Relaxed structures from a DFT study of a Ga dangling bond (backed by three N) near the interface of SiO2 on the polar faces of GaN

They can include metastable forms and reference structures, such as a clean host or a free molecule. Learned potentials proposed many of the starting structures, and made any amorphous part.

A reaction's end (Ga79H8N76O73Si33, net moment 1 μB), relaxed in r2SCAN:
269
Lattice="11.4786 0 0 -0.4415 11.4701 0 0.483 -0.349 25.1699" pbc="T T T"
N 2.331 8.855 0.413
N 8.486 7.211 0.503
N 4.627 11.124 0.583
N 9.413 4.192 0.679
N 6.282 4.892 0.723
N 3.255 5.743 0.696
N 0.146 6.487 0.7
N 5.441 8.025 0.666
N 1.92 0.47 0.832
N 1.044 3.478 0.829
N 10.74 9.571 0.807
N 7.753 10.368 0.833
N 10.347 1.196 0.886
N 7.231 1.935 0.874
N 4.147 2.733 0.947
Ga 1.911 7.071 1.243
Ga 10.284 7.744 1.24
Ga 4.102 9.359 1.197
Ga 3.753 0.893 1.327
Ga 11.154 4.746 1.345
Ga 8.047 5.44 1.255
Ga 5.032 6.214 1.349
Ga 7.228 8.561 1.314
Ga 1.06 10.096 1.299
Ga 6.79 0.126 1.37
Ga 9.011 2.44 1.416
Ga 2.798 4.006 1.416
Ga 0.596 1.713 1.482
Ga 5.918 3.198 1.505
Ga 9.489 10.898 1.478
N 8.1 5.504 3.241
N 1.937 7.055 3.223
N 10.287 7.784 3.227
N 4.131 9.325 3.197
N 6.795 0.131 3.329
N 3.721 0.896 3.306
N 2.808 3.987 3.349
N 11.184 4.731 3.302
N 5.031 6.265 3.29
N 7.231 8.544 3.265
N 1.059 10.074 3.26
N 0.621 1.685 3.401
N 8.992 2.446 3.366
N 5.916 3.201 3.417
N 9.458 10.852 3.4
Ga 1.954 0.381 3.935
Ga 9.413 4.246 3.947
Ga 3.259 5.785 3.92
Ga 0.16 6.533 3.881
Ga 8.547 7.267 3.928
Ga 5.455 8.058 3.904
Ga 2.389 8.821 3.909
Ga 10.78 9.546 3.932
Ga 4.588 11.085 3.937
Ga 10.324 1.177 4.005
Ga 7.237 1.909 3.997
Ga 4.132 2.686 3.97
Ga 1.04 3.482 3.975
Ga 6.36 5.007 3.966
Ga 7.677 10.322 3.957
N 0.175 6.534 5.848
N 1.948 0.378 5.887
N 10.326 1.165 5.949
N 7.235 1.921 5.935
N 4.142 2.694 5.916
N 1.047 3.466 5.909
N 9.415 4.246 5.896
N 6.36 5.01 5.914
N 3.283 5.781 5.864
N 8.554 7.277 5.894
N 5.478 8.056 5.875
N 2.401 8.829 5.871
N 10.79 9.559 5.885
N 7.685 10.325 5.911
N 4.601 11.09 5.9
Ga 3.708 0.895 6.512
Ga 0.638 1.661 6.521
Ga 8.997 2.46 6.544
Ga 5.92 3.223 6.536
Ga 2.82 4.004 6.495
Ga 11.19 4.749 6.496
Ga 1.95 7.041 6.488
Ga 10.321 7.791 6.534
Ga 1.062 10.076 6.544
Ga 9.461 10.822 6.537
Ga 6.811 0.133 6.553
Ga 8.11 5.509 6.597
Ga 5.041 6.28 6.552
Ga 7.238 8.55 6.561
Ga 4.164 9.312 6.551
N 2.818 4.023 8.423
N 11.192 4.734 8.428
N 1.975 7.044 8.421
N 6.829 0.144 8.508
N 3.712 0.903 8.462
N 0.657 1.641 8.475
N 8.996 2.461 8.483
N 5.921 3.235 8.485
N 5.06 6.279 8.518
N 10.319 7.792 8.487
N 7.25 8.56 8.525
N 4.186 9.314 8.525
N 1.067 10.079 8.518
N 9.484 10.811 8.488
N 8.105 5.498 8.569
Ga 10.32 1.159 9.025
Ga 4.126 2.729 9.009
Ga 1.057 3.474 9.018
Ga 0.209 6.514 9.03
Ga 1.985 0.373 9.148
Ga 7.231 1.951 9.129
Ga 3.283 5.785 9.133
Ga 2.393 8.797 9.118
Ga 4.611 11.133 9.095
Ga 9.464 4.228 9.173
Ga 6.331 4.99 9.242
Ga 8.564 7.288 9.202
Ga 5.519 8.03 9.205
Ga 10.794 9.54 9.205
Ga 7.727 10.34 9.171
N 10.329 1.173 10.937
N 4.084 2.756 10.898
N 1.042 3.434 10.937
N 0.271 6.514 10.903
N 7.202 1.963 11.078
N 9.483 4.216 11.134
N 3.295 5.789 11.064
N 2.429 8.822 11.065
N 7.788 10.377 11.114
N 4.597 11.165 11.066
N 2.013 0.391 11.241
N 8.538 7.285 11.164
N 5.528 8.058 11.239
N 10.832 9.49 11.211
N 6.281 4.969 11.268
Ga 0.602 1.659 11.377
Ga 4.183 9.364 11.466
Ga 2.778 4.006 11.61
Ga 6.858 0.166 11.7
Ga 3.822 1.052 11.704
Ga 9.004 2.42 11.7
Ga 5.797 3.129 11.713
Ga 11.272 4.823 11.705
Ga 1.954 7.027 11.747
Ga 10.379 7.614 11.704
Ga 8.101 5.464 11.791
Ga 9.579 10.886 11.75
Ga 7.317 8.634 11.9
Ga 1.118 10.028 11.885
Ga 4.961 6.28 11.98
O 10.514 6.33 13.123
O 4.879 2.067 13.19
H 2.72 3.957 13.19
N 0.823 4.489 13.345
H 1.81 7.003 13.264
O 10.707 0.037 13.362
O 8.868 1.949 13.44
O 6.112 11.249 13.414
O 8.171 5.32 13.596
O 1.412 9.695 13.632
O 7.433 8.975 13.701
O 4.697 6.385 13.811
H 0.795 3.624 13.871
H 1.082 5.246 13.973
Si 9.685 0.87 14.327
Si 9.566 5.707 14.29
Si 6.97 10.351 14.442
Si 4.906 2.421 14.8
O 5.977 3.651 14.918
O 10.174 4.38 15.024
O 3.06 8.063 15.025
Si 2.28 9.484 14.955
O 3.416 10.656 14.962
O 8.249 11.225 14.979
Si 3.847 6.658 15.164
O 3.424 2.896 15.279
O 2.728 5.447 15.363
O 9.527 6.897 15.38
O 10.494 1.734 15.454
O 5.358 1.181 15.72
O 5.931 10.158 15.687
O 0.929 3.455 15.875
Si 10.797 3.233 15.996
Si 2.462 3.976 16.015
Si 4.621 11.067 15.97
O 7.283 5.841 16.078
Si 6.703 4.311 16.212
O 1.385 9.618 16.282
Si 8.407 6.959 16.517
O 4.693 6.734 16.586
O 7.831 3.286 16.736
O 8.032 8.525 16.743
O 10.36 9.894 16.877
O 5.569 4.422 17.37
O 10.247 3.354 17.529
Si 0.365 9.617 17.506
Si 8.889 9.666 17.529
O 4.134 10.831 17.49
O 2.712 4.051 17.578
O 7.965 10.975 17.743
Si 5.197 5.912 17.916
O 9.028 6.472 17.93
Si 8.718 3.197 18.102
O 0.432 8.178 18.276
O 0.79 10.807 18.546
O 6.521 6.436 18.74
O 8.477 1.819 18.889
Si 4.766 -0.145 19.018
Si 2.692 4.85 18.97
O 4.01 5.798 19.004
O 9.281 9.211 19.043
Si 7.894 0.321 19.056
O 8.251 4.359 19.141
O 1.386 5.795 19.121
Si 8.051 5.97 19.122
O 6.303 0.309 19.194
O 3.875 1.194 19.251
Si 0.922 7.293 19.545
O 2.756 3.66 20.041
O 3.909 10.08 19.991
Si 1.095 -0.157 20.09
O 2.217 8.013 20.191
Si 3.044 2.097 20.322
O 1.583 1.364 20.362
Si 9.34 10.115 20.393
O 8.036 11.068 20.394
O 8.532 6.62 20.512
O 10.586 11.136 20.506
O 11.178 7.122 20.615
Si 2.786 9.348 20.912
O 1.548 10.381 21.056
Si 9.738 7.365 21.301
O 9.446 8.95 21.494
O 3.957 2.181 21.652
O 5.367 0.036 22.311
O 3.228 8.902 22.416
Si 4.853 1.476 22.781
O 9.687 6.756 22.828
O 5.738 8.96 23.376
O 6.075 2.241 23.535
O 4.948 4.472 23.482
O 11.093 4.584 23.513
O 2.354 5.048 23.541
O 1.128 7.651 23.5
O 9.809 2.223 23.599
O 8.395 4.41 23.608
O 6.998 6.558 23.639
O 1.152 1.185 23.709
O 7.818 -0.25 23.782
O 4.302 6.912 23.78
O 8.325 8.633 23.836
Si 2.309 8.694 23.757
O 9.941 10.645 23.807
Ga 5.63 10.701 23.754
O 3.73 1.039 23.938
Ga 6.634 4.006 23.942
Ga 0.784 5.897 23.909
Si 8.55 7.048 23.94
O 1.683 10.202 23.856
Si 9.823 3.764 24.024
Ga 10.887 0.887 24.082
Si 3.806 5.384 24.069
Si 5.761 7.563 24.064
Si 2.344 0.28 24.244
Si 8.474 10.169 24.233
H 7.686 1.552 25.017
H 1.535 3.076 24.975
H 11.167 9.34 24.96
H 4.711 2.409 25.101

A reaction's end (Ga79H8N76O73Si33, net moment 1 μB), relaxed in HSE06:
269
Lattice="11.4786 0 0 -0.4415 11.4701 0 0.483 -0.349 25.1699" pbc="T T T"
N 2.308 8.884 0.433
N 8.466 7.243 0.502
N 4.608 11.144 0.595
N 9.387 4.221 0.687
N 6.256 4.918 0.732
N 3.233 5.77 0.703
N 0.123 6.515 0.709
N 5.42 8.048 0.677
N 1.018 3.509 0.839
N 10.717 9.599 0.817
N 7.732 10.385 0.833
N 1.895 0.492 0.853
N 10.321 1.225 0.894
N 7.203 1.961 0.883
N 4.118 2.762 0.954
Ga 1.887 7.096 1.249
Ga 10.261 7.774 1.242
Ga 4.082 9.383 1.206
Ga 3.732 0.92 1.328
Ga 8.02 5.471 1.251
Ga 7.206 8.584 1.315
Ga 1.032 10.123 1.314
Ga 6.77 0.149 1.372
Ga 8.982 2.469 1.415
Ga 2.772 4.035 1.423
Ga 11.127 4.775 1.35
Ga 5.006 6.239 1.356
Ga 0.57 1.744 1.484
Ga 5.889 3.223 1.51
Ga 9.464 10.925 1.478
N 8.065 5.54 3.239
N 1.905 7.089 3.228
N 10.254 7.82 3.228
N 4.099 9.358 3.203
N 6.761 0.163 3.329
N 3.692 0.932 3.308
N 11.15 4.768 3.306
N 4.994 6.299 3.296
N 7.197 8.578 3.266
N 1.027 10.108 3.27
N 0.59 1.724 3.4
N 8.956 2.481 3.363
N 5.881 3.234 3.42
N 2.776 4.023 3.356
N 9.424 10.887 3.399
Ga 1.923 0.422 3.93
Ga 9.377 4.28 3.942
Ga 3.223 5.819 3.927
Ga 0.125 6.57 3.877
Ga 8.513 7.303 3.922
Ga 5.421 8.093 3.903
Ga 2.357 8.855 3.91
Ga 10.745 9.584 3.933
Ga 4.553 11.121 3.939
Ga 10.292 1.215 3.992
Ga 7.202 1.943 3.993
Ga 4.098 2.721 3.976
Ga 1.006 3.52 3.975
Ga 6.323 5.04 3.96
Ga 7.643 10.358 3.954
N 0.129 6.58 5.845
N 1.91 0.43 5.874
N 10.289 1.211 5.928
N 7.19 1.961 5.928
N 4.101 2.738 5.923
N 1.005 3.514 5.906
N 9.37 4.285 5.891
N 6.313 5.047 5.907
N 3.237 5.823 5.873
N 8.512 7.321 5.889
N 5.434 8.096 5.873
N 2.362 8.868 5.869
N 10.748 9.606 5.886
N 7.64 10.369 5.907
N 4.556 11.131 5.902
Ga 6.764 0.177 6.549
Ga 3.661 0.939 6.519
Ga 0.597 1.707 6.514
Ga 8.956 2.489 6.53
Ga 5.88 3.261 6.538
Ga 2.774 4.043 6.503
Ga 11.145 4.794 6.484
Ga 4.999 6.32 6.544
Ga 1.9 7.086 6.484
Ga 10.277 7.838 6.521
Ga 7.192 8.596 6.547
Ga 4.121 9.355 6.549
Ga 1.031 10.133 6.525
Ga 9.415 10.882 6.521
Ga 8.06 5.55 6.571
N 2.763 4.067 8.436
N 11.129 4.793 8.415
N 1.906 7.096 8.423
N 6.773 0.191 8.502
N 3.659 0.953 8.466
N 0.614 1.7 8.451
N 8.947 2.484 8.459
N 5.881 3.276 8.492
N 8.038 5.551 8.539
N 5.014 6.324 8.511
N 10.264 7.854 8.489
N 7.193 8.608 8.514
N 4.133 9.358 8.527
N 1.039 10.152 8.484
N 9.427 10.888 8.464
Ga 4.084 2.769 9.004
Ga 0.978 3.51 9.023
Ga 0.147 6.562 9.02
Ga 10.307 1.228 9.062
Ga 7.194 1.988 9.139
Ga 9.383 4.253 9.104
Ga 3.232 5.847 9.104
Ga 2.331 8.856 9.108
Ga 10.763 9.649 9.109
Ga 7.677 10.394 9.148
Ga 4.556 11.183 9.091
Ga 1.916 0.453 9.193
Ga 6.279 5.033 9.238
Ga 8.492 7.328 9.152
Ga 5.463 8.075 9.196
N 10.32 1.237 10.95
N 4.032 2.811 10.906
N 0.937 3.541 10.932
N 0.144 6.587 10.941
N 9.365 4.221 11.027
N 3.24 5.864 11.034
N 7.155 1.993 11.098
N 2.364 8.854 11.052
N 10.815 9.62 11.101
N 7.73 10.409 11.084
N 4.547 11.204 11.064
N 1.963 0.448 11.213
N 8.496 7.33 11.162
N 5.47 8.095 11.239
N 6.243 5.017 11.282
Ga 2.693 4.073 11.434
Ga 10.305 7.834 11.391
Ga 4.117 9.404 11.439
Ga 11.118 4.812 11.568
Ga 6.804 0.193 11.703
Ga 3.745 1.086 11.678
Ga 8.98 2.426 11.713
Ga 5.753 3.163 11.722
Ga 9.519 10.96 11.679
Ga 0.543 1.758 11.793
Ga 8.082 5.48 11.766
Ga 1.879 7.078 11.759
Ga 7.253 8.688 11.888
Ga 1.091 10.115 11.876
Ga 4.908 6.316 11.967
O 4.819 2.134 13.204
N 2.302 4.146 13.32
O 11.142 5.263 13.344
H 1.767 6.953 13.278
O 10.617 -0.169 13.352
O 6.082 11.254 13.415
O 8.953 1.902 13.452
H 1.405 4.622 13.498
O 8.472 5.259 13.501
O 1.447 9.658 13.599
H 2.233 3.219 13.726
O 7.37 8.977 13.683
H 3.016 4.669 13.814
O 4.61 6.23 13.814
Si 9.715 0.769 14.325
Si 9.853 5.297 14.313
Si 6.935 10.35 14.441
Si 4.967 2.406 14.825
O 6.131 3.547 14.905
Si 2.302 9.441 14.931
O 3.144 8.05 14.994
O 3.398 10.643 14.973
O 8.201 11.211 14.999
Si 3.904 6.646 15.226
O 9.983 4.046 15.307
O 9.815 6.641 15.256
O 3.53 2.943 15.38
O 10.637 1.499 15.46
O 2.798 5.466 15.598
O 5.367 1.137 15.714
O 5.904 10.121 15.687
O 0.976 3.413 15.861
O 7.492 5.697 16.004
Si 4.605 11.037 15.982
Si 10.89 2.975 16.076
Si 2.488 3.948 16.126
Si 6.852 4.204 16.208
O 1.418 9.499 16.264
Si 8.672 6.779 16.392
O 4.857 6.76 16.569
O 8.28 8.349 16.608
O 7.883 3.138 16.829
O 10.443 9.868 16.913
O 5.651 4.394 17.285
Si 8.969 9.529 17.496
Si 0.446 9.575 17.518
O 4.11 10.823 17.502
O 10.368 3.012 17.627
O 2.691 3.915 17.689
O 7.982 10.791 17.735
Si 5.33 5.872 17.871
O 9.202 6.313 17.853
Si 8.818 3.02 18.154
O 0.511 8.168 18.344
O 0.911 10.791 18.505
O 6.68 6.325 18.685
O 8.503 1.658 18.939
O 4.121 5.74 18.936
Si 4.784 -0.175 19.032
Si 7.925 0.16 19.044
Si 2.785 4.819 19.01
O 9.324 9.062 19.014
O 1.503 5.789 19.146
Si 8.213 5.855 19.056
O 6.339 0.186 19.177
O 8.417 4.245 19.15
O 3.953 1.195 19.299
Si 1.006 7.262 19.593
Si 1.135 -0.174 20.038
O 3.918 10.067 20.017
O 2.848 3.669 20.122
O 1.615 1.35 20.317
Si 3.078 2.086 20.343
O 2.284 7.984 20.262
Si 9.4 10.005 20.337
O 8.661 6.538 20.443
O 8.062 10.9 20.376
O 10.612 11.075 20.377
O 11.274 7.037 20.663
Si 2.802 9.351 20.949
O 1.55 10.37 21.043
Si 9.81 7.293 21.292
O 9.557 8.882 21.467
O 3.924 2.153 21.709
O 5.384 0.055 22.335
O 3.223 8.955 22.472
Si 4.844 1.473 22.82
O 9.669 6.735 22.831
O 5.748 8.975 23.39
O 4.941 4.515 23.484
O 11.08 4.603 23.535
O 1.124 7.667 23.521
O 6.037 2.266 23.578
O 9.802 2.252 23.608
O 8.373 4.42 23.622
O 2.346 5.073 23.552
O 1.146 1.213 23.738
O 6.992 6.589 23.652
O 7.808 -0.225 23.807
O 4.29 6.942 23.797
Si 2.284 8.723 23.79
O 8.344 8.662 23.809
Ga 5.627 10.709 23.774
O 9.929 10.678 23.822
Ga 0.776 5.913 23.919
Si 8.542 7.079 23.934
O 1.634 10.219 23.884
O 3.73 1.008 23.974
Si 9.804 3.79 24.033
Ga 6.614 4.029 23.951
Ga 10.876 0.918 24.09
Si 3.794 5.414 24.077
Si 5.752 7.582 24.078
Si 8.465 10.192 24.237
Si 2.323 0.292 24.268
H 7.654 1.576 25.029
H 1.511 3.106 24.987
H 11.148 9.374 24.972
H 4.688 2.438 25.11

A reaction's end (Ga79H8N76O73Si33, net moment 1 μB), relaxed in HSE06:
269
Lattice="11.4786 0 0 -0.4415 11.4701 0 0.483 -0.349 25.1699" pbc="T T T"
N 2.318 8.898 0.429
N 8.477 7.257 0.501
N 4.618 11.162 0.592
N 9.4 4.234 0.689
N 6.268 4.932 0.73
N 3.244 5.784 0.705
N 0.135 6.528 0.712
N 5.431 8.064 0.677
N 1.909 0.508 0.848
N 1.032 3.522 0.84
N 10.73 9.614 0.816
N 7.743 10.401 0.833
N 10.334 1.239 0.893
N 7.217 1.976 0.881
N 4.133 2.775 0.952
Ga 8.033 5.484 1.25
Ga 1.899 7.111 1.25
Ga 10.274 7.788 1.242
Ga 4.093 9.4 1.202
Ga 3.744 0.935 1.33
Ga 7.219 8.598 1.313
Ga 1.047 10.138 1.31
Ga 6.782 0.164 1.369
Ga 8.996 2.483 1.417
Ga 2.786 4.048 1.423
Ga 11.14 4.788 1.352
Ga 5.019 6.254 1.355
Ga 0.583 1.758 1.482
Ga 5.903 3.238 1.509
Ga 9.476 10.94 1.478
N 8.083 5.553 3.24
N 1.921 7.103 3.229
N 10.272 7.835 3.23
N 4.115 9.374 3.201
N 6.778 0.178 3.329
N 3.708 0.948 3.309
N 11.168 4.781 3.309
N 5.011 6.313 3.295
N 7.215 8.592 3.264
N 1.044 10.124 3.268
N 0.607 1.738 3.399
N 8.975 2.495 3.366
N 5.898 3.248 3.42
N 2.793 4.037 3.356
N 9.441 10.902 3.399
Ga 1.939 0.437 3.932
Ga 9.395 4.294 3.946
Ga 3.24 5.833 3.926
Ga 0.142 6.584 3.879
Ga 8.531 7.317 3.921
Ga 5.438 8.107 3.9
Ga 2.374 8.871 3.909
Ga 10.763 9.599 3.933
Ga 4.57 11.136 3.937
Ga 10.311 1.229 3.996
Ga 7.22 1.957 3.993
Ga 4.115 2.736 3.976
Ga 1.024 3.533 3.978
Ga 6.341 5.054 3.959
Ga 7.661 10.372 3.952
N 0.152 6.591 5.849
N 1.929 0.446 5.879
N 10.314 1.226 5.933
N 7.213 1.975 5.928
N 4.121 2.754 5.924
N 1.028 3.528 5.909
N 9.395 4.297 5.897
N 6.336 5.061 5.907
N 3.258 5.836 5.873
N 8.534 7.334 5.887
N 5.456 8.11 5.87
N 2.381 8.883 5.868
N 10.771 9.621 5.887
N 7.664 10.383 5.905
N 4.576 11.147 5.9
Ga 6.787 0.191 6.545
Ga 3.682 0.954 6.519
Ga 0.619 1.724 6.527
Ga 8.98 2.501 6.535
Ga 5.902 3.275 6.536
Ga 2.795 4.058 6.506
Ga 11.17 4.805 6.493
Ga 5.021 6.334 6.542
Ga 1.924 7.101 6.485
Ga 10.298 7.852 6.519
Ga 7.215 8.609 6.544
Ga 4.143 9.369 6.545
Ga 1.053 10.148 6.529
Ga 9.438 10.897 6.523
Ga 8.084 5.564 6.573
N 2.787 4.084 8.442
N 11.161 4.802 8.429
N 1.935 7.111 8.424
N 6.799 0.203 8.496
N 3.683 0.97 8.466
N 0.642 1.723 8.469
N 8.975 2.494 8.466
N 5.905 3.288 8.49
N 8.068 5.562 8.541
N 5.038 6.337 8.508
N 10.29 7.868 8.485
N 7.222 8.619 8.51
N 4.159 9.371 8.52
N 1.065 10.169 8.489
N 9.453 10.904 8.468
Ga 4.108 2.785 9.005
Ga 1.015 3.532 9.049
Ga 0.174 6.579 9.018
Ga 10.335 1.239 9.075
Ga 7.218 1.998 9.133
Ga 9.411 4.264 9.113
Ga 3.259 5.86 9.108
Ga 2.36 8.871 9.107
Ga 10.787 9.66 9.111
Ga 7.7 10.405 9.145
Ga 4.581 11.196 9.082
Ga 1.945 0.468 9.199
Ga 6.305 5.045 9.233
Ga 8.521 7.341 9.155
Ga 5.49 8.09 9.19
N 4.059 2.827 10.907
N 0.181 6.601 10.932
N 10.362 1.247 10.967
N 0.978 3.552 10.979
N 9.398 4.228 11.037
N 3.271 5.877 11.041
N 4.57 11.217 11.045
N 7.182 1.999 11.09
N 2.397 8.872 11.053
N 10.839 9.63 11.096
N 7.751 10.419 11.079
N 1.991 0.47 11.216
N 8.529 7.339 11.165
N 5.501 8.109 11.222
N 6.267 5.026 11.266
Ga 10.339 7.839 11.405
Ga 4.154 9.419 11.438
Ga 2.762 4.096 11.479
Ga 11.146 4.84 11.588
Ga 6.825 0.2 11.699
Ga 3.783 1.096 11.683
Ga 9.002 2.431 11.715
Ga 5.787 3.173 11.712
Ga 9.535 10.96 11.686
Ga 0.578 1.76 11.772
Ga 8.102 5.488 11.762
Ga 1.909 7.096 11.755
Ga 7.279 8.697 11.887
Ga 1.113 10.127 11.867
Ga 4.945 6.334 11.962
O 4.849 2.095 13.169
H 0.638 1.955 13.313
N 2.127 4.12 13.296
O 11.077 5.384 13.331
H 1.78 6.957 13.271
O 8.938 1.878 13.441
O 6.053 11.214 13.391
O 10.113 11.236 13.386
O 8.416 5.246 13.507
H 1.633 4.947 13.642
O 1.407 9.643 13.589
H 1.699 3.278 13.686
O 7.375 8.969 13.685
O 4.678 6.307 13.791
Si 9.676 0.744 14.336
Si 9.803 5.321 14.309
Si 6.906 10.333 14.439
Si 4.932 2.396 14.789
O 6.087 3.544 14.894
Si 2.269 9.428 14.918
O 3.111 8.039 14.979
O 3.36 10.635 14.953
O 8.139 11.221 15.021
Si 3.879 6.63 15.166
O 3.473 2.927 15.274
O 9.968 4.043 15.264
O 9.755 6.65 15.267
O 2.745 5.447 15.441
O 10.585 1.485 15.475
O 5.319 1.133 15.696
O 5.859 10.104 15.67
O 0.94 3.397 15.832
Si 2.459 3.95 16.028
O 7.439 5.693 16.005
Si 4.565 11.029 15.962
Si 10.852 2.972 16.059
Si 6.811 4.194 16.198
O 1.386 9.493 16.251
Si 8.612 6.782 16.398
O 4.782 6.705 16.549
O 8.22 8.351 16.613
O 7.858 3.134 16.804
O 10.406 9.851 16.897
O 5.624 4.366 17.291
Si 8.933 9.525 17.489
Si 0.41 9.565 17.503
O 4.079 10.807 17.483
O 10.333 3.032 17.611
O 2.702 3.969 17.589
O 7.954 10.792 17.73
Si 5.286 5.849 17.86
O 9.153 6.316 17.853
Si 8.783 3.022 18.137
O 0.48 8.158 18.328
O 0.871 10.78 18.494
O 6.633 6.321 18.673
O 8.471 1.659 18.924
O 4.089 5.726 18.94
Si 4.757 -0.198 19.013
Si 7.895 0.16 19.035
Si 2.75 4.807 18.954
O 9.293 9.061 19.006
O 8.37 4.241 19.136
O 1.462 5.769 19.107
Si 8.165 5.851 19.053
O 6.309 0.173 19.166
O 3.922 1.169 19.278
Si 0.975 7.242 19.569
Si 1.108 -0.199 20.032
O 2.792 3.631 20.038
O 3.89 10.044 19.997
O 2.259 7.95 20.244
O 1.6 1.317 20.329
Si 3.055 2.066 20.319
Si 9.369 10.002 20.329
O 8.62 6.529 20.441
O 8.035 10.903 20.369
O 10.585 11.067 20.377
O 11.242 7.023 20.64
Si 2.777 9.32 20.928
O 1.516 10.326 21.025
Si 9.782 7.285 21.276
O 9.526 8.874 21.455
O 3.922 2.171 21.673
O 5.373 0.069 22.328
O 3.214 8.934 22.448
Si 4.84 1.497 22.796
O 9.66 6.737 22.82
O 5.744 8.994 23.394
O 6.044 2.284 23.548
O 4.945 4.528 23.486
O 11.088 4.619 23.536
O 1.116 7.688 23.532
O 9.809 2.265 23.61
O 8.38 4.433 23.627
O 2.353 5.093 23.553
O 1.151 1.225 23.736
O 6.994 6.604 23.652
O 7.814 -0.213 23.803
O 4.296 6.957 23.8
Si 2.292 8.732 23.782
O 8.348 8.674 23.812
Ga 5.631 10.733 23.766
O 9.935 10.689 23.819
Ga 6.62 4.041 23.946
Ga 0.781 5.93 23.921
Si 8.546 7.09 23.932
O 1.667 10.239 23.872
O 3.731 1.05 23.961
Si 9.813 3.803 24.035
Ga 10.882 0.929 24.089
Si 3.801 5.43 24.079
Si 5.757 7.599 24.079
Si 8.472 10.205 24.235
Si 2.337 0.313 24.262
H 7.673 1.591 25.027
H 1.523 3.121 24.988
H 11.16 9.386 24.971
H 4.696 2.448 25.107
